Relaxed point defects in Ti3MoC3 (Cmcm)

Each is one defect in a periodic cell, named by the atoms that it adds and removes. Nearby atoms may have rearranged, and its site needn't be the most stable one. Unless it was free, the lattice is the bulk crystal's, which may come from another functional.

As in place of one C atom (AsC35Mo12Ti36), relaxed in r2SCAN:
84
Lattice="0 8.4305 4.3205 -8.6499 0 4.3205 4.325 -4.2152 8.641" pbc="T T T"
Ti 0 1.063 1.105
Mo -0.003 3.272 3.248
Ti -0.001 -1 3.251
Ti -2.065 1.076 3.252
C 0.001 1.11 3.254
C -2.173 3.153 3.257
Ti -2.065 -1.069 5.404
C -0.006 -1.1 5.409
Ti 2.055 -1.065 5.405
Mo -4.318 0.887 5.406
Ti 0.002 1.011 5.41
C -6.478 1.051 5.412
C -2.161 1.054 5.406
Ti -6.362 3.116 5.4
C -4.307 3.093 5.395
Ti -2.257 3.139 5.397
Mo -0.001 5.118 5.414
Ti -4.31 5.209 5.397
C -2.162 5.27 5.401
Ti -2.075 7.358 5.423
C -0.003 7.332 5.459
C 2.146 3.173 7.546
Mo -0.011 3.318 7.511
Ti -6.388 5.293 7.549
Ti 2.253 -3.132 7.566
C 2.148 -1.058 7.551
C -6.488 -1.047 7.567
C -2.164 -1.047 7.561
Ti -0.002 -1.006 7.559
Mo -4.322 -0.891 7.559
Ti -6.58 1.076 7.57
Ti -2.064 1.08 7.558
C 0.001 1.116 7.559
Ti 2.064 1.078 7.564
C -6.473 3.156 7.568
Ti -4.323 3.203 7.55
C -2.16 3.167 7.555
C -4.326 5.333 7.55
Ti -2.264 5.297 7.558
C -6.472 7.386 7.573
C -2.162 7.381 7.565
Mo -4.316 7.539 7.602
Mo 0.018 -3.286 9.727
C 2.162 -3.165 9.732
C -2.16 -3.146 9.719
Ti -2.063 -1.066 9.721
C -0.01 -1.11 9.721
Ti 2.04 -1.094 9.724
Mo -4.322 0.908 9.705
Ti -0.014 0.997 9.72
C 2.161 1.023 9.72
C -6.482 1.057 9.723
C -2.166 1.057 9.717
Ti -6.396 3.149 9.699
C -4.322 3.118 9.666
Ti -2.246 3.148 9.699
Ti 2.014 3.205 9.712
Mo -0.025 5.15 9.72
C -6.494 5.276 9.714
Ti -4.328 5.262 9.696
C -2.168 5.277 9.71
C 2.154 5.286 9.716
Ti -6.578 7.36 9.743
Ti -4.324 3.248 11.719
C -4.325 -3.105 11.898
Ti -2.251 -3.133 11.889
C -2.15 -1.059 11.87
Ti 0.001 -1.013 11.883
Mo -4.326 -0.945 11.882
Ti -2.064 1.076 11.886
C 0 1.113 11.879
Ti 2.065 1.075 11.874
C -2.15 3.173 11.865
C 2.148 3.169 11.895
Mo 0 3.315 11.875
Ti -6.395 5.305 11.873
C -4.327 5.338 11.863
Ti -2.261 5.307 11.872
Mo -4.325 0.502 14.046
C -2.159 1.02 14.039
As -4.325 2.92 14.043
Ti -2.014 3.206 14.042
Ti -4.326 5.377 14.035
Ti -4.324 3.249 16.367
